Relaxed structures: Pm-3m HoRh(110) on P63/m Si3N4(10-10)

7 cells of HoRh(110) on 5 of Si3N4(10-10), with [1-12] along [1-213]; the film is strained by −0.1% and −2.1% in the plane and +1.3% along its normal. The learned potential PET-MAD placed the film on the substrate, for up to three pairs of terminations. DFT then relaxed up to 6 Å on each side of the interface, with the rest of the substrate held and the rest of the film rigid, and the same atoms of each slab alone.

The interface (35 Ho, 120 N, 35 Rh and 90 Si atoms), relaxed in r2SCAN+rVV10:
280
Lattice="2.9027 7.5971 0 -11.6109 7.5971 0 0 0 43.2" pbc="T T F"
N -3.626 3.792 6.664
N -0.723 3.792 6.664
N -9.431 11.389 6.664
N -6.529 11.389 6.664
N -3.626 11.389 6.664
N -9.435 6.566 6.782
N -6.533 6.566 6.782
N -3.63 6.566 6.782
N -0.727 6.566 6.782
N 2.175 6.566 6.782
Si -10.887 7.366 6.844
Si -7.984 7.366 6.844
Si -5.082 7.366 6.844
Si -2.179 7.366 6.844
Si 0.724 7.366 6.844
N -10.886 8.987 6.966
N -7.983 8.987 6.966
N -5.08 8.987 6.966
N -2.178 8.987 6.966
N 0.725 8.987 6.966
Si -0.726 2.332 7.37
Si -9.434 9.929 7.37
Si -6.531 9.929 7.37
Si -3.629 9.929 7.37
Si -0.726 9.929 7.37
Si -6.531 5.009 7.738
Si -3.628 5.009 7.738
Si -0.725 5.009 7.738
Si -9.433 12.606 7.738
Si -6.53 12.606 7.738
N -7.982 5.274 8.693
N -5.079 5.274 8.693
N -2.177 5.274 8.693
N 0.726 5.274 8.693
N -7.982 12.871 8.693
N -0.725 2.349 9.127
N -9.434 9.946 9.127
N -6.531 9.946 9.127
N -3.628 9.946 9.127
N -0.725 9.946 9.127
Si -2.177 2.409 10.069
Si 0.726 2.409 10.069
Si -7.982 10.006 10.069
Si -5.079 10.006 10.069
Si -2.177 10.006 10.069
Si -7.984 5.399 10.43
Si -5.081 5.399 10.43
Si -2.179 5.399 10.43
Si 0.724 5.399 10.43
Si -7.984 12.996 10.43
N -9.436 6.233 10.872
N -6.533 6.233 10.872
N -3.63 6.233 10.872
N -0.728 6.233 10.872
N 2.175 6.233 10.872
N -5.08 3.803 11.094
N -2.177 3.803 11.094
N 0.725 3.803 11.094
N -10.886 8.612 11.088
N -7.983 8.612 11.088
N -5.08 8.612 11.088
N -2.177 8.612 11.088
N 0.725 8.612 11.088
N -7.983 11.4 11.094
N -5.08 11.4 11.094
Si -9.434 7.812 11.581
Si -6.531 7.812 11.581
Si -3.628 7.812 11.581
Si -0.726 7.812 11.581
Si 2.177 7.812 11.581
Si -5.08 3.583 12.816
Si -2.177 3.583 12.816
Si 0.726 3.583 12.816
Si -7.983 11.18 12.816
Si -5.08 11.18 12.816
N -3.628 2.776 13.316
N -0.726 2.776 13.316
N -9.434 7.597 13.295
N -6.531 7.597 13.295
N -3.628 7.597 13.295
N -0.726 7.597 13.295
N 2.177 7.597 13.295
N -9.434 10.373 13.316
N -6.531 10.373 13.316
N -3.628 10.373 13.316
N -5.08 5.169 13.517
N -2.177 5.169 13.517
N 0.726 5.169 13.517
N -7.983 12.766 13.517
N -5.08 12.766 13.517
Si -6.531 6.005 13.966
Si -3.628 6.005 13.966
Si -0.726 6.005 13.966
Si 2.177 6.005 13.966
Si -6.531 13.602 13.966
Si -0.726 1.377 14.339
Si -9.434 8.974 14.339
Si -6.531 8.974 14.339
Si -3.628 8.974 14.339
Si -0.726 8.974 14.339
N -10.885 9.003 15.287
N -7.983 9.003 15.287
N -5.08 9.003 15.287
N -2.177 9.003 15.287
N 0.726 9.003 15.287
N -9.434 6.191 15.689
N -6.531 6.191 15.689
N -3.628 6.191 15.689
N -0.726 6.191 15.689
N 2.177 6.191 15.689
Si -7.983 6.22 16.638
Si -5.08 6.22 16.638
Si -2.177 6.22 16.638
Si 0.726 6.22 16.638
Si -7.983 13.817 16.638
Si -2.177 1.592 17.01
Si -10.885 9.189 17.01
Si -7.983 9.189 17.01
Si -5.08 9.189 17.01
Si -2.177 9.189 17.01
N -3.628 2.428 17.46
N -0.726 2.428 17.46
N -9.434 10.025 17.46
N -6.531 10.025 17.46
N -3.628 10.025 17.46
N -5.08 4.821 17.661
N -2.177 4.821 17.661
N 0.726 4.821 17.661
N -10.885 7.597 17.681
N -7.983 7.597 17.681
N -5.08 7.597 17.681
N -2.177 7.597 17.681
N 0.726 7.597 17.681
N -7.983 12.418 17.661
N -5.08 12.418 17.661
Si -3.628 4.014 18.16
Si -0.726 4.014 18.16
Si -9.434 11.611 18.16
Si -6.531 11.611 18.16
Si -3.628 11.611 18.16
Si -10.885 7.382 19.396
Si -7.983 7.382 19.396
Si -5.08 7.382 19.396
Si -2.177 7.382 19.396
Si 0.726 7.382 19.396
N -3.631 3.815 19.872
N -0.725 3.805 19.877
N -9.43 6.573 19.904
N -6.533 6.577 19.91
N -3.631 6.581 19.895
N -0.721 6.578 19.904
N 2.172 6.571 19.907
N -9.448 11.387 19.886
N -6.517 11.399 19.862
N -3.628 11.414 19.871
N -2.173 8.978 20.048
N -10.874 8.964 20.081
N -7.988 8.97 20.091
N -5.082 8.976 20.075
N 0.742 8.978 20.071
Si -0.704 2.206 20.539
Si -6.536 9.808 20.529
Si -3.621 9.811 20.509
Si -0.721 9.806 20.505
Si -9.437 9.793 20.572
Si -6.527 5.178 20.947
Si -3.641 5.191 20.927
Si -0.73 5.177 20.93
Si -9.456 12.766 20.926
Si -6.507 12.763 20.916
N -7.977 12.767 21.828
N -5.08 5.23 21.903
N -2.183 5.25 21.863
N 0.707 5.184 21.919
N -5.074 12.794 21.92
N -3.594 10.021 22.21
N -0.725 9.965 22.21
N -6.554 10.052 22.233
N -0.664 2.378 22.256
N -9.445 9.929 22.315
Si -2.162 2.389 23.137
Si -5.064 9.998 23.143
Si -7.97 10.005 23.232
Si -2.158 9.971 23.166
Si 0.725 2.342 23.301
Si -7.961 12.776 23.527
Si -2.2 5.251 23.594
Si -5.062 5.194 23.653
Si 0.712 5.197 23.671
N -5.044 8.367 23.672
Si -5.091 12.76 23.683
N 0.752 8.414 23.845
N 2.218 6.001 24.032
N -3.624 6.061 24.15
N -6.559 13.636 24.118
N -2.163 3.683 24.208
N -6.537 6.019 24.234
N -0.755 6.048 24.248
N -7.913 8.518 24.183
N -2.172 8.503 24.213
N -5.068 3.641 24.268
N -10.905 8.469 24.311
N 0.683 3.65 24.432
N -5.071 11.198 24.357
N -7.973 11.279 24.372
Si 2.082 7.616 24.593
Si -6.367 7.733 24.55
Si -3.724 7.737 24.618
Si -0.581 7.797 24.739
Si -9.371 7.659 24.82
Ho -1.055 4.008 26.082
Ho -2.572 10.296 26.216
Rh -9.82 11.056 26.324
Ho -7.446 9.631 26.388
Ho -7.792 12.877 26.37
Rh 1.151 6.754 26.65
Rh -5.238 11.325 26.558
Ho -6.549 5.889 26.716
Rh -4.824 8.05 26.696
Rh 0.142 9.278 26.843
Ho 0.232 1.126 26.932
Rh -3.817 5.03 26.911
Ho -1.975 7.124 27.072
Rh -8.932 7.362 27.087
Ho 1.245 4.557 28.833
Rh -7.68 11.116 28.947
Ho -3.311 3.379 29.01
Ho -5.016 9.861 28.967
Rh -6.056 4.36 29.088
Rh -6.867 7.719 29.138
Ho 0.497 7.803 29.131
Rh -2.341 8.804 29.135
Rh -8.411 14.33 29.109
Rh -0.575 2.419 29.218
Rh -1.433 5.555 29.165
Ho -4.261 6.584 29.171
Ho -9.415 8.956 29.246
Ho -5.814 13.112 29.176
Ho -0.219 0.697 31.504
Ho -1.049 3.953 31.504
Rh -3.744 5.038 31.504
Ho -6.439 6.123 31.504
Rh 0.817 6.123 31.504
Rh -9.135 7.209 31.504
Ho -1.878 7.208 31.504
Rh -4.573 8.294 31.504
Ho -7.269 9.379 31.504
Rh -0.012 9.379 31.504
Rh -9.964 10.464 31.504
Ho -2.707 10.464 31.504
Rh -5.403 11.55 31.504
Ho -8.098 12.635 31.504
Ho -3.329 3.41 33.944
Ho 1.233 4.496 33.944
Ho -4.158 6.666 33.944
Ho 0.404 7.751 33.944
Ho -9.549 8.837 33.944
Ho -4.987 9.922 33.944
Ho -5.817 13.178 33.944
Rh -0.634 2.325 34.028
Rh -6.025 4.495 34.028
Rh -1.464 5.58 34.028
Rh -6.855 7.751 34.028
Rh -2.293 8.836 34.028
Rh -7.684 11.007 34.028
Rh -8.513 14.263 34.028
Rh -3.743 5.039 36.186
Rh 0.818 6.124 36.186
Rh -9.134 7.209 36.186
Rh -4.573 8.295 36.186
Rh -0.011 9.38 36.186
Rh -9.963 10.465 36.186
Rh -5.402 11.55 36.186
Ho -0.216 0.7 36.477
Ho -1.046 3.956 36.477
Ho -6.436 6.126 36.477
Ho -1.875 7.212 36.477
Ho -7.266 9.382 36.477
Ho -2.704 10.467 36.477
Ho -8.095 12.638 36.477

The strained slab of Pm-3m HoRh(110) alone (35 Ho and 35 Rh atoms), relaxed in r2SCAN+rVV10:
70
Lattice="2.9027 7.5971 0 -11.6109 7.5971 0 0 0 23.04" pbc="T T F"
Ho -0.172 0.719 6.634
Ho -1.001 3.975 6.634
Ho -6.392 6.145 6.634
Ho -1.83 7.231 6.634
Ho -7.221 9.401 6.634
Ho -2.66 10.487 6.634
Ho -8.05 12.657 6.634
Rh -3.697 5.059 6.92
Rh 0.865 6.145 6.92
Rh -9.088 7.23 6.92
Rh -4.526 8.315 6.92
Rh 0.035 9.401 6.92
Rh -9.917 10.486 6.92
Rh -5.356 11.571 6.92
Rh -0.586 2.346 9.075
Ho -3.282 3.431 9.112
Rh -5.977 4.517 9.075
Ho 1.28 4.516 9.112
Rh -1.416 5.602 9.075
Ho -4.111 6.687 9.112
Rh -6.806 7.773 9.075
Ho 0.45 7.772 9.112
Ho -9.502 8.858 9.112
Rh -2.245 8.858 9.075
Ho -4.94 9.943 9.112
Rh -7.636 11.028 9.075
Ho -5.77 13.199 9.112
Rh -8.465 14.284 9.075
Ho -0.172 0.718 11.518
Ho -1.001 3.974 11.518
Rh -3.697 5.059 11.518
Ho -6.392 6.145 11.518
Rh 0.865 6.145 11.518
Rh -9.087 7.23 11.518
Ho -1.831 7.23 11.518
Rh -4.526 8.315 11.518
Ho -7.221 9.401 11.518
Rh 0.036 9.4 11.518
Rh -9.917 10.486 11.518
Ho -2.66 10.486 11.518
Rh -5.355 11.571 11.518
Ho -8.051 12.656 11.518
Rh -0.587 2.346 14.042
Ho -3.281 3.432 13.958
Rh -5.978 4.516 14.042
Ho 1.28 4.517 13.958
Rh -1.416 5.602 14.042
Ho -4.111 6.688 13.958
Rh -6.807 7.772 14.042
Ho 0.451 7.773 13.958
Ho -9.501 8.858 13.958
Rh -2.246 8.858 14.042
Ho -4.94 9.943 13.958
Rh -7.636 11.028 14.042
Ho -5.769 13.199 13.958
Rh -8.466 14.284 14.042
Rh -3.696 5.06 16.2
Rh 0.865 6.145 16.2
Rh -9.087 7.231 16.2
Rh -4.525 8.316 16.2
Rh 0.036 9.401 16.2
Rh -9.916 10.487 16.2
Rh -5.355 11.572 16.2
Ho -0.169 0.721 16.492
Ho -0.998 3.977 16.492
Ho -6.389 6.148 16.492
Ho -1.827 7.233 16.492
Ho -7.218 9.403 16.492
Ho -2.657 10.489 16.492
Ho -8.048 12.659 16.492
